Relaxed structures from a DFT study of CHC adsorbed on Ru(0001) precovered with 5.9 I per nm²

They can include metastable forms and reference structures, such as a clean host or a free molecule. Learned potentials proposed many of the starting structures, and made any amorphous part.

A slab (C2HI6Ru64), relaxed in rev-vdW-DF2 with the first 32 atoms held:
73
Lattice="10.8425 0 0 -5.4212 9.3898 0 0 0 22.5" pbc="T T F"
Ru 0 1.565 6
Ru 2.711 1.565 6
Ru 5.421 1.565 6
Ru 8.132 1.565 6
Ru -1.355 3.912 6
Ru 1.355 3.912 6
Ru 4.066 3.912 6
Ru 6.777 3.912 6
Ru -2.711 6.26 6
Ru 0 6.26 6
Ru 2.711 6.26 6
Ru 5.421 6.26 6
Ru -4.066 8.607 6
Ru -1.355 8.607 6
Ru 1.355 8.607 6
Ru 4.066 8.607 6
Ru 1.355 0.783 8.138
Ru 4.066 0.783 8.138
Ru 6.777 0.783 8.138
Ru 9.487 0.783 8.138
Ru 0 3.13 8.138
Ru 2.711 3.13 8.138
Ru 5.421 3.13 8.138
Ru 8.132 3.13 8.138
Ru -1.355 5.477 8.138
Ru 1.355 5.477 8.138
Ru 4.066 5.477 8.138
Ru 6.777 5.477 8.138
Ru -2.711 7.825 8.138
Ru 0 7.825 8.138
Ru 2.711 7.825 8.138
Ru 5.421 7.825 8.138
Ru 1.355 3.927 10.247
Ru 0.002 1.558 10.251
Ru 2.729 1.571 10.266
Ru 5.41 1.556 10.291
Ru 8.137 1.564 10.259
Ru -1.354 3.912 10.258
Ru 4.073 3.925 10.256
Ru 6.79 3.93 10.283
Ru 5.414 6.241 10.312
Ru -2.71 6.263 10.273
Ru 0.001 6.263 10.269
Ru 2.734 6.251 10.295
Ru -4.048 8.598 10.272
Ru -1.349 8.611 10.254
Ru 1.357 8.606 10.257
Ru 4.072 8.607 10.267
Ru 1.349 0.781 12.301
Ru 6.806 0.777 12.315
Ru 9.507 0.786 12.317
Ru 0.012 3.127 12.297
Ru 2.634 3.078 12.309
Ru 5.505 3.099 12.35
Ru 8.143 3.109 12.321
Ru -1.352 5.46 12.31
Ru 1.327 5.49 12.335
Ru -2.676 7.841 12.332
Ru 2.709 7.83 12.312
Ru 5.437 7.839 12.324
Ru 0.008 7.852 12.306
Ru 6.818 5.514 12.38
Ru 4.044 0.851 12.486
Ru 4.048 5.528 12.533
C 4.085 3.825 13.547
C 3.801 2.545 13.995
I 0.105 0.153 14.58
I -0.211 4.479 14.598
I -1.23 8.496 14.61
I 7.296 1.98 14.661
I 2.931 6.754 14.729
H 3.696 2.198 15.028
I 6.834 5.757 15.044

A slab (C2HI6Ru64), relaxed in rev-vdW-DF2 with the first 32 atoms held:
73
Lattice="10.8425 0 0 -5.4212 9.3898 0 0 0 22.5" pbc="T T F"
Ru 0 1.565 6
Ru 2.711 1.565 6
Ru 5.421 1.565 6
Ru 8.132 1.565 6
Ru -1.355 3.912 6
Ru 1.355 3.912 6
Ru 4.066 3.912 6
Ru 6.777 3.912 6
Ru -2.711 6.26 6
Ru 0 6.26 6
Ru 2.711 6.26 6
Ru 5.421 6.26 6
Ru -4.066 8.607 6
Ru -1.355 8.607 6
Ru 1.355 8.607 6
Ru 4.066 8.607 6
Ru 1.355 0.783 8.138
Ru 4.066 0.783 8.138
Ru 6.777 0.783 8.138
Ru 9.487 0.783 8.138
Ru 0 3.13 8.138
Ru 2.711 3.13 8.138
Ru 5.421 3.13 8.138
Ru 8.132 3.13 8.138
Ru -1.355 5.477 8.138
Ru 1.355 5.477 8.138
Ru 4.066 5.477 8.138
Ru 6.777 5.477 8.138
Ru -2.711 7.825 8.138
Ru 0 7.825 8.138
Ru 2.711 7.825 8.138
Ru 5.421 7.825 8.138
Ru 0.007 1.562 10.247
Ru 2.74 1.583 10.295
Ru 5.423 1.557 10.275
Ru 8.137 1.567 10.264
Ru -1.358 3.915 10.26
Ru 1.366 3.918 10.262
Ru 4.069 3.92 10.262
Ru 6.79 3.927 10.254
Ru 2.727 6.246 10.294
Ru -2.7 6.272 10.27
Ru 0.008 6.252 10.263
Ru 5.403 6.252 10.292
Ru -4.056 8.608 10.27
Ru -1.351 8.609 10.269
Ru 1.356 8.604 10.26
Ru 4.072 8.602 10.255
Ru 1.354 0.78 12.301
Ru 6.811 0.774 12.325
Ru 9.491 0.787 12.298
Ru -0.001 3.119 12.285
Ru 5.501 3.074 12.324
Ru 8.127 3.116 12.331
Ru -1.379 5.486 12.317
Ru 1.324 5.465 12.341
Ru 6.807 5.495 12.313
Ru 0.005 7.824 12.302
Ru 2.713 7.816 12.311
Ru -2.722 7.853 12.341
Ru 5.439 7.85 12.322
Ru 4.102 0.8 12.441
Ru 2.65 3.089 12.418
Ru 4.069 5.553 12.514
C 4.18 3.91 13.565
C 4.19 2.604 13.992
I 8.243 1.476 14.593
I -4.321 8.921 14.633
I 0.885 3.913 14.658
I -2.783 5.372 14.689
I 3.273 6.881 14.773
I -0.491 8.684 14.759
H 4.21 2.201 15.007

A slab (C2HI6Ru64), relaxed in rev-vdW-DF2 with the first 32 atoms held:
73
Lattice="10.8425 0 0 -5.4212 9.3898 0 0 0 22.5" pbc="T T F"
Ru 0 1.565 6
Ru 2.711 1.565 6
Ru 5.421 1.565 6
Ru 8.132 1.565 6
Ru -1.355 3.912 6
Ru 1.355 3.912 6
Ru 4.066 3.912 6
Ru 6.777 3.912 6
Ru -2.711 6.26 6
Ru 0 6.26 6
Ru 2.711 6.26 6
Ru 5.421 6.26 6
Ru -4.066 8.607 6
Ru -1.355 8.607 6
Ru 1.355 8.607 6
Ru 4.066 8.607 6
Ru 1.355 0.783 8.138
Ru 4.066 0.783 8.138
Ru 6.777 0.783 8.138
Ru 9.487 0.783 8.138
Ru 0 3.13 8.138
Ru 2.711 3.13 8.138
Ru 5.421 3.13 8.138
Ru 8.132 3.13 8.138
Ru -1.355 5.477 8.138
Ru 1.355 5.477 8.138
Ru 4.066 5.477 8.138
Ru 6.777 5.477 8.138
Ru -2.711 7.825 8.138
Ru 0 7.825 8.138
Ru 2.711 7.825 8.138
Ru 5.421 7.825 8.138
Ru 0.011 1.559 10.268
Ru 2.709 1.561 10.272
Ru 5.423 1.584 10.29
Ru 8.144 1.568 10.259
Ru -1.352 3.909 10.264
Ru 1.369 3.907 10.261
Ru 4.074 3.906 10.262
Ru 6.775 3.918 10.279
Ru 2.717 6.248 10.277
Ru -2.702 6.258 10.252
Ru 0.002 6.264 10.264
Ru 5.417 6.263 10.277
Ru -4.061 8.605 10.273
Ru -1.341 8.599 10.272
Ru 1.354 8.615 10.264
Ru 4.068 8.605 10.265
Ru 4.093 0.762 12.333
Ru 6.787 0.795 12.307
Ru 9.499 0.788 12.316
Ru -0.01 3.1 12.318
Ru 8.119 3.145 12.324
Ru -1.345 5.481 12.303
Ru 1.318 5.473 12.32
Ru 6.802 5.508 12.313
Ru -2.712 7.817 12.306
Ru 0.017 7.809 12.336
Ru 2.704 7.832 12.301
Ru 5.413 7.836 12.338
Ru 1.357 0.739 12.354
Ru 2.63 3.07 12.376
Ru 4.051 5.54 12.425
Ru 5.477 3.127 12.453
C 3.994 3.92 13.624
C 3.039 3.274 14.315
I -0.037 5.993 14.622
I 3.865 7.182 14.625
I 5.645 0.529 14.692
I -0.768 1.966 14.696
I 7.016 4.258 14.656
I -3.396 8.74 14.714
H 2.75 3.007 15.33

A slab (C2HI6Ru64), relaxed in rev-vdW-DF2 with the first 32 atoms held:
73
Lattice="10.8425 0 0 -5.4212 9.3898 0 0 0 22.5" pbc="T T F"
Ru 0 1.565 6
Ru 2.711 1.565 6
Ru 5.421 1.565 6
Ru 8.132 1.565 6
Ru -1.355 3.912 6
Ru 1.355 3.912 6
Ru 4.066 3.912 6
Ru 6.777 3.912 6
Ru -2.711 6.26 6
Ru 0 6.26 6
Ru 2.711 6.26 6
Ru 5.421 6.26 6
Ru -4.066 8.607 6
Ru -1.355 8.607 6
Ru 1.355 8.607 6
Ru 4.066 8.607 6
Ru 1.355 0.783 8.138
Ru 4.066 0.783 8.138
Ru 6.777 0.783 8.138
Ru 9.487 0.783 8.138
Ru 0 3.13 8.138
Ru 2.711 3.13 8.138
Ru 5.421 3.13 8.138
Ru 8.132 3.13 8.138
Ru -1.355 5.477 8.138
Ru 1.355 5.477 8.138
Ru 4.066 5.477 8.138
Ru 6.777 5.477 8.138
Ru -2.711 7.825 8.138
Ru 0 7.825 8.138
Ru 2.711 7.825 8.138
Ru 5.421 7.825 8.138
Ru -2.707 6.228 10.239
Ru 2.716 1.548 10.266
Ru -0.007 1.567 10.254
Ru 5.416 1.565 10.262
Ru 8.139 1.565 10.273
Ru -1.351 3.917 10.267
Ru 1.363 3.916 10.268
Ru 4.079 3.897 10.271
Ru 6.774 3.914 10.273
Ru -0.001 6.262 10.269
Ru 2.707 6.259 10.264
Ru 5.439 6.26 10.275
Ru -4.066 8.588 10.263
Ru -1.355 8.621 10.286
Ru 1.354 8.613 10.253
Ru 4.078 8.61 10.277
Ru 1.354 0.829 12.338
Ru 6.76 0.776 12.298
Ru 9.493 0.772 12.344
Ru -0.005 3.137 12.31
Ru 2.715 3.144 12.317
Ru 5.431 3.124 12.341
Ru 8.157 3.149 12.322
Ru -1.334 5.514 12.335
Ru 1.354 5.48 12.333
Ru 4.068 5.468 12.297
Ru -2.726 7.796 12.338
Ru 0.022 7.818 12.318
Ru 2.703 7.835 12.302
Ru 5.389 7.82 12.349
Ru 6.777 5.482 12.358
Ru 4.018 0.819 12.559
C -2.901 9.073 13.771
C 2.424 0.963 14.149
I 5.715 1.585 14.622
I 2.798 4.619 14.585
I 3.94 8.454 14.601
I -1.261 2.923 14.668
I -0.471 6.75 14.7
I 6.626 5.558 15.019
H 2.405 1.551 15.062

A slab (I6Ru64), relaxed in rev-vdW-DF2 with the first 32 atoms held:
70
Lattice="10.8425 0 0 -5.4212 9.3898 0 0 0 22.5" pbc="T T F"
Ru 0 1.565 6
Ru 2.711 1.565 6
Ru 5.421 1.565 6
Ru 8.132 1.565 6
Ru -1.355 3.912 6
Ru 1.355 3.912 6
Ru 4.066 3.912 6
Ru 6.777 3.912 6
Ru -2.711 6.26 6
Ru 0 6.26 6
Ru 2.711 6.26 6
Ru 5.421 6.26 6
Ru -4.066 8.607 6
Ru -1.355 8.607 6
Ru 1.355 8.607 6
Ru 4.066 8.607 6
Ru 1.355 0.783 8.138
Ru 4.066 0.783 8.138
Ru 6.777 0.783 8.138
Ru 9.487 0.783 8.138
Ru 0 3.13 8.138
Ru 2.711 3.13 8.138
Ru 5.421 3.13 8.138
Ru 8.132 3.13 8.138
Ru -1.355 5.477 8.138
Ru 1.355 5.477 8.138
Ru 4.066 5.477 8.138
Ru 6.777 5.477 8.138
Ru -2.711 7.825 8.138
Ru 0 7.825 8.138
Ru 2.711 7.825 8.138
Ru 5.421 7.825 8.138
Ru 0.006 1.564 10.264
Ru 2.721 1.579 10.265
Ru 5.418 1.562 10.27
Ru 8.134 1.566 10.261
Ru -1.352 3.912 10.267
Ru 1.365 3.903 10.27
Ru 4.065 3.914 10.271
Ru 6.781 3.913 10.276
Ru 5.428 6.25 10.285
Ru -2.713 6.255 10.272
Ru 0.002 6.257 10.269
Ru 2.72 6.257 10.271
Ru -4.058 8.601 10.27
Ru -1.354 8.605 10.264
Ru 1.362 8.6 10.258
Ru 4.07 8.608 10.276
Ru 1.356 0.809 12.321
Ru 4.051 0.787 12.338
Ru 6.785 0.777 12.302
Ru 9.495 0.789 12.315
Ru 0.014 3.141 12.327
Ru 2.721 3.118 12.316
Ru 5.407 3.111 12.335
Ru 8.13 3.12 12.332
Ru -1.353 5.46 12.322
Ru 1.376 5.479 12.326
Ru 4.053 5.476 12.347
Ru -2.688 7.823 12.329
Ru -0.007 7.839 12.318
Ru 2.709 7.827 12.321
Ru 5.427 7.836 12.33
Ru 6.778 5.487 12.358
I -0.039 0.192 14.58
I 6.722 2.204 14.561
I 2.693 6.367 14.591
I -1.318 8.614 14.584
I -0.655 4.284 14.679
I 6.583 5.898 14.988
